Relaxed structures from a DFT study of H2S adsorbed on hydroxylated MgO(111), with 13.1 bridging OH per nm²

They can include metastable forms and reference structures, such as a clean host or a free molecule. Learned potentials proposed many of the starting structures, and made any amorphous part.

A slab (H26Mg36O48S), relaxed in r2SCAN+rVV10 with the first 36 atoms held:
111
Lattice="10.2758 0 0 -5.1379 8.8991 0 0 0 26" pbc="T T F"
H 0.854 1.482 5
H 5.992 1.482 5
H 3.423 2.966 5
H 8.561 2.966 5
H 0.854 4.449 5
H 5.992 4.449 5
H -1.714 5.932 5
H 3.423 5.932 5
H 0.854 7.415 5
H 5.992 7.415 5
H -1.714 8.898 5
H 3.424 8.898 5
O 0.855 1.48 5.954
O 5.993 1.48 5.954
O 3.424 2.963 5.954
O 8.562 2.963 5.954
O 0.855 4.446 5.954
O 5.993 4.446 5.954
O -1.714 5.929 5.954
O 3.424 5.929 5.954
O 0.855 7.412 5.954
O 5.993 7.412 5.954
O -1.714 8.896 5.954
O 3.424 8.896 5.954
Mg 2.567 1.48 7.016
Mg 7.705 1.48 7.016
Mg -0.002 2.963 7.016
Mg 5.136 2.963 7.016
Mg 2.567 4.446 7.016
Mg 7.705 4.446 7.016
Mg -0.002 5.93 7.016
Mg 5.136 5.93 7.016
Mg -2.57 7.413 7.016
Mg 2.567 7.413 7.016
Mg -0.002 8.896 7.016
Mg 5.136 8.896 7.016
O 4.279 1.48 8.235
O 9.418 1.482 8.235
O 1.711 2.964 8.236
O 6.848 2.964 8.235
O -0.858 4.447 8.234
O 4.279 4.447 8.236
O 1.711 5.929 8.236
O 6.848 5.929 8.235
O -0.858 7.412 8.235
O 4.279 7.413 8.235
O -3.428 8.896 8.233
O 1.71 8.896 8.233
Mg 0.853 1.476 9.443
Mg 5.992 1.481 9.45
Mg 3.426 2.964 9.448
Mg 8.558 2.966 9.449
Mg 0.854 4.447 9.443
Mg -1.718 5.927 9.449
Mg 3.426 5.929 9.448
Mg 0.852 7.417 9.443
Mg 5.992 7.412 9.45
Mg -1.717 8.896 9.447
Mg 3.421 8.897 9.447
Mg 5.992 4.447 9.452
O 2.563 1.478 10.655
O 7.702 1.48 10.656
O -0.001 2.972 10.662
O 5.134 2.965 10.664
O -2.567 4.447 10.66
O 2.567 4.447 10.67
O -0.001 5.921 10.662
O 5.134 5.929 10.664
O -2.574 7.414 10.657
O 2.563 7.415 10.655
O -0.005 8.896 10.657
O 5.133 8.896 10.657
Mg 6.839 0.001 11.889
Mg 4.272 1.484 11.876
Mg 9.409 1.474 11.873
Mg 1.696 2.944 11.851
Mg 6.853 2.966 11.887
Mg -0.846 4.447 11.888
Mg 4.283 4.447 11.894
Mg -3.422 5.927 11.888
Mg 1.696 5.95 11.851
Mg -0.867 7.419 11.874
Mg 4.273 7.409 11.877
Mg -3.436 8.892 11.89
O 3.416 0.004 12.939
O 0.843 1.481 12.932
O 5.979 1.491 12.942
O -1.704 2.965 12.932
O 5.99 4.447 12.946
O -1.703 5.928 12.933
O 0.843 7.414 12.932
O 5.979 7.403 12.943
O 3.416 8.89 12.938
O 3.388 2.978 12.951
O 0.891 4.447 13.049
O 3.389 5.916 12.951
H 1.662 4.444 13.624
H 8.573 0.03 13.892
H 6.026 1.458 13.894
H 0.814 1.581 13.881
H 3.507 2.839 13.888
H -1.66 2.914 13.886
H 6.07 4.447 13.897
H -1.653 5.97 13.887
H 3.507 6.053 13.889
H 0.816 7.313 13.881
H -4.249 7.434 13.895
H -1.702 8.864 13.892
H -0.048 4.432 14.537
S -0.741 4.425 15.748
H 0.377 4.426 16.49

A slab (H26Mg36O48S), relaxed in r2SCAN+rVV10 with the first 36 atoms held:
111
Lattice="10.2758 0 0 -5.1379 8.8991 0 0 0 26" pbc="T T F"
H 0.854 1.482 5
H 5.992 1.482 5
H 3.423 2.966 5
H 8.561 2.966 5
H 0.854 4.449 5
H 5.992 4.449 5
H -1.714 5.932 5
H 3.423 5.932 5
H 0.854 7.415 5
H 5.992 7.415 5
H -1.714 8.898 5
H 3.424 8.898 5
O 0.855 1.48 5.954
O 5.993 1.48 5.954
O 3.424 2.963 5.954
O 8.562 2.963 5.954
O 0.855 4.446 5.954
O 5.993 4.446 5.954
O -1.714 5.929 5.954
O 3.424 5.929 5.954
O 0.855 7.412 5.954
O 5.993 7.412 5.954
O -1.714 8.896 5.954
O 3.424 8.896 5.954
Mg 2.567 1.48 7.016
Mg 7.705 1.48 7.016
Mg -0.002 2.963 7.016
Mg 5.136 2.963 7.016
Mg 2.567 4.446 7.016
Mg 7.705 4.446 7.016
Mg -0.002 5.93 7.016
Mg 5.136 5.93 7.016
Mg -2.57 7.413 7.016
Mg 2.567 7.413 7.016
Mg -0.002 8.896 7.016
Mg 5.136 8.896 7.016
O 4.28 1.48 8.233
O 9.419 1.478 8.238
O 1.71 2.963 8.235
O 6.849 2.963 8.234
O -0.858 4.446 8.234
O 4.28 4.447 8.234
O 1.71 5.929 8.233
O 6.849 5.93 8.234
O -0.858 7.413 8.233
O 4.281 7.415 8.237
O -3.429 8.896 8.236
O 1.711 8.896 8.235
Mg 5.992 1.481 9.446
Mg 3.424 2.963 9.446
Mg 8.562 2.962 9.449
Mg 0.854 4.447 9.446
Mg 5.99 4.444 9.442
Mg -1.712 5.93 9.442
Mg 3.422 5.93 9.447
Mg 0.855 7.412 9.446
Mg 5.991 7.415 9.447
Mg -1.714 8.898 9.447
Mg 0.854 1.48 9.452
Mg 3.424 8.896 9.453
O 2.57 1.48 10.654
O 7.706 1.483 10.66
O -0.005 2.964 10.66
O 5.136 2.964 10.658
O 2.568 4.448 10.658
O 7.704 4.449 10.654
O -0.002 5.931 10.658
O 5.135 5.929 10.657
O -2.569 7.413 10.657
O 2.566 7.41 10.654
O -0.003 8.897 10.657
O 5.14 8.889 10.683
Mg 6.847 5.931 11.844
Mg 6.845 0 11.868
Mg 4.278 1.482 11.881
Mg 9.416 1.483 11.9
Mg 1.71 2.968 11.869
Mg 6.846 2.968 11.877
Mg 4.276 4.447 11.88
Mg -0.861 4.451 11.876
Mg 1.71 5.932 11.881
Mg -0.857 7.416 11.88
Mg 4.276 7.407 11.887
Mg -3.42 8.897 11.886
O 0.863 1.49 12.936
O 5.993 1.487 12.938
O 3.42 2.965 12.94
O 8.555 2.974 12.943
O 0.848 4.45 12.939
O 5.993 4.467 12.938
O -1.734 5.94 12.939
O 3.421 5.929 12.943
O 0.854 7.417 12.94
O -1.713 8.898 12.943
O 3.411 8.893 12.936
O 5.987 7.424 12.981
H -4.054 7.04 13.823
H 3.388 0.001 13.897
H 5.984 1.447 13.891
H 0.985 1.534 13.882
H 3.42 2.965 13.894
H 8.544 2.991 13.896
H 0.888 4.437 13.891
H 5.984 4.384 13.889
H -1.652 5.902 13.889
H 3.441 5.963 13.897
H 0.856 7.417 13.894
H 3.309 8.813 13.882
H 5.292 8.614 14.596
H -0.667 1.163 15.599
S 10.251 0.026 15.91

A slab (H26Mg36O48S), relaxed in r2SCAN+rVV10 with the first 36 atoms held:
111
Lattice="10.2758 0 0 -5.1379 8.8991 0 0 0 26" pbc="T T F"
H 0.854 1.482 5
H 5.992 1.482 5
H 3.423 2.966 5
H 8.561 2.966 5
H 0.854 4.449 5
H 5.992 4.449 5
H -1.714 5.932 5
H 3.423 5.932 5
H 0.854 7.415 5
H 5.992 7.415 5
H -1.714 8.898 5
H 3.424 8.898 5
O 0.855 1.48 5.954
O 5.993 1.48 5.954
O 3.424 2.963 5.954
O 8.562 2.963 5.954
O 0.855 4.446 5.954
O 5.993 4.446 5.954
O -1.714 5.929 5.954
O 3.424 5.929 5.954
O 0.855 7.412 5.954
O 5.993 7.412 5.954
O -1.714 8.896 5.954
O 3.424 8.896 5.954
Mg 2.567 1.48 7.016
Mg 7.705 1.48 7.016
Mg -0.002 2.963 7.016
Mg 5.136 2.963 7.016
Mg 2.567 4.446 7.016
Mg 7.705 4.446 7.016
Mg -0.002 5.93 7.016
Mg 5.136 5.93 7.016
Mg -2.57 7.413 7.016
Mg 2.567 7.413 7.016
Mg -0.002 8.896 7.016
Mg 5.136 8.896 7.016
O 4.28 1.48 8.235
O 9.418 1.48 8.234
O 1.711 2.964 8.233
O 6.849 2.963 8.233
O -0.858 4.447 8.235
O 4.28 4.446 8.233
O 1.71 5.93 8.234
O 6.85 5.932 8.237
O -0.86 7.413 8.238
O 4.28 7.413 8.234
O -3.426 8.894 8.237
O 1.711 8.896 8.234
Mg 0.855 1.48 9.447
Mg 5.994 1.48 9.445
Mg 3.422 2.964 9.445
Mg 8.561 2.963 9.445
Mg 0.855 4.447 9.446
Mg 5.992 4.446 9.446
Mg 3.423 5.928 9.444
Mg 0.854 7.413 9.449
Mg 5.993 7.413 9.449
Mg 3.423 8.898 9.445
Mg -1.714 5.931 9.451
Mg -1.715 8.896 9.452
O 2.565 1.483 10.655
O 7.705 1.48 10.658
O -0.001 2.963 10.658
O 5.137 2.964 10.656
O 2.567 4.447 10.659
O 7.704 4.444 10.655
O -0.001 5.932 10.661
O 5.135 5.927 10.655
O -2.572 7.414 10.683
O 2.568 7.413 10.657
O 0 8.895 10.659
O 5.136 8.898 10.658
Mg 1.707 0.003 11.89
Mg -0.857 1.483 11.88
Mg 4.282 1.483 11.862
Mg 1.712 2.964 11.88
Mg 6.849 2.963 11.88
Mg -0.855 4.445 11.865
Mg 4.281 4.445 11.88
Mg 1.714 5.93 11.879
Mg 6.846 5.924 11.881
Mg -0.854 7.414 11.9
Mg 4.279 7.414 11.858
Mg 1.714 8.898 11.879
O 3.426 0.007 12.943
O 0.853 1.485 12.944
O 5.991 1.478 12.938
O -1.714 2.97 12.94
O 3.425 2.959 12.939
O 5.993 4.446 12.943
O 0.855 4.45 12.939
O -1.714 5.921 12.945
O 3.434 5.935 12.94
O 0.864 7.414 12.943
O 3.432 8.893 12.938
O 5.993 7.411 12.953
H 8.541 0.008 13.891
H 3.47 0.198 13.877
H 0.877 1.448 13.897
H 5.984 1.504 13.892
H 8.57 2.938 13.893
H 3.432 2.973 13.893
H 0.846 4.418 13.892
H 6.008 4.467 13.897
H -1.717 5.721 13.877
H 3.383 5.909 13.892
H 5.715 7.343 13.864
H 0.857 7.423 13.897
H -2.583 7.455 14.579
S -2.539 7.478 15.935
H -1.218 7.242 15.951

A slab (H26Mg36O48S), relaxed in r2SCAN+rVV10 with the first 36 atoms held:
111
Lattice="10.2758 0 0 -5.1379 8.8991 0 0 0 26" pbc="T T F"
H 0.854 1.482 5
H 5.992 1.482 5
H 3.423 2.966 5
H 8.561 2.966 5
H 0.854 4.449 5
H 5.992 4.449 5
H -1.714 5.932 5
H 3.423 5.932 5
H 0.854 7.415 5
H 5.992 7.415 5
H -1.714 8.898 5
H 3.424 8.898 5
O 0.855 1.48 5.954
O 5.993 1.48 5.954
O 3.424 2.963 5.954
O 8.562 2.963 5.954
O 0.855 4.446 5.954
O 5.993 4.446 5.954
O -1.714 5.929 5.954
O 3.424 5.929 5.954
O 0.855 7.412 5.954
O 5.993 7.412 5.954
O -1.714 8.896 5.954
O 3.424 8.896 5.954
Mg 2.567 1.48 7.016
Mg 7.705 1.48 7.016
Mg -0.002 2.963 7.016
Mg 5.136 2.963 7.016
Mg 2.567 4.446 7.016
Mg 7.705 4.446 7.016
Mg -0.002 5.93 7.016
Mg 5.136 5.93 7.016
Mg -2.57 7.413 7.016
Mg 2.567 7.413 7.016
Mg -0.002 8.896 7.016
Mg 5.136 8.896 7.016
O 4.279 1.479 8.235
O 9.418 1.481 8.235
O 1.71 2.964 8.234
O 6.849 2.963 8.233
O -0.858 4.447 8.236
O 4.278 4.446 8.235
O 1.71 5.93 8.236
O 6.849 5.93 8.235
O -0.858 7.413 8.236
O 4.28 7.413 8.233
O -3.426 8.896 8.235
O 1.71 8.896 8.235
Mg 0.857 1.48 9.449
Mg 5.991 1.48 9.45
Mg 3.422 2.961 9.449
Mg 8.558 2.96 9.443
Mg 0.854 4.447 9.442
Mg 5.993 4.444 9.447
Mg -1.716 5.933 9.447
Mg 3.428 5.931 9.443
Mg 0.852 7.416 9.447
Mg 5.993 7.414 9.449
Mg 3.425 8.894 9.447
Mg -1.715 8.897 9.452
O 2.564 1.485 10.66
O 7.705 1.478 10.657
O 0.004 2.97 10.661
O 5.137 2.962 10.656
O 2.558 4.445 10.661
O 7.705 4.443 10.655
O -0.003 5.931 10.668
O 5.137 5.928 10.657
O -2.57 7.413 10.663
O 2.57 7.411 10.655
O -0.003 8.895 10.663
O 5.136 8.895 10.656
Mg -0.87 4.425 11.849
Mg 1.735 5.929 11.849
Mg 1.709 0.005 11.886
Mg 4.273 1.485 11.887
Mg 9.415 1.471 11.873
Mg 1.703 2.976 11.887
Mg 6.848 2.954 11.89
Mg 4.288 4.444 11.874
Mg -3.421 5.927 11.876
Mg -0.862 7.418 11.892
Mg 4.287 7.408 11.889
Mg 1.71 8.889 11.876
O 0.849 1.492 12.931
O 5.988 1.465 12.942
O 3.415 2.974 12.932
O 8.566 2.954 12.932
O 6.001 4.445 12.938
O -1.686 5.909 12.95
O 3.428 5.921 12.931
O -4.269 7.409 12.942
O -1.715 8.896 12.945
O 3.42 8.888 12.938
O 0.833 4.481 13.045
O 0.858 7.377 12.95
H 0.45 5.155 13.613
H 8.582 0.025 13.891
H 3.383 0.065 13.896
H 0.784 1.506 13.885
H 5.991 1.522 13.894
H -1.606 2.981 13.88
H 3.428 3.035 13.886
H 5.958 4.442 13.891
H 3.354 5.847 13.88
H -1.864 5.944 13.887
H 5.958 7.435 13.894
H 0.916 7.551 13.887
H 1.286 3.673 14.53
S 1.625 3.071 15.742
H 1.061 4.036 16.484
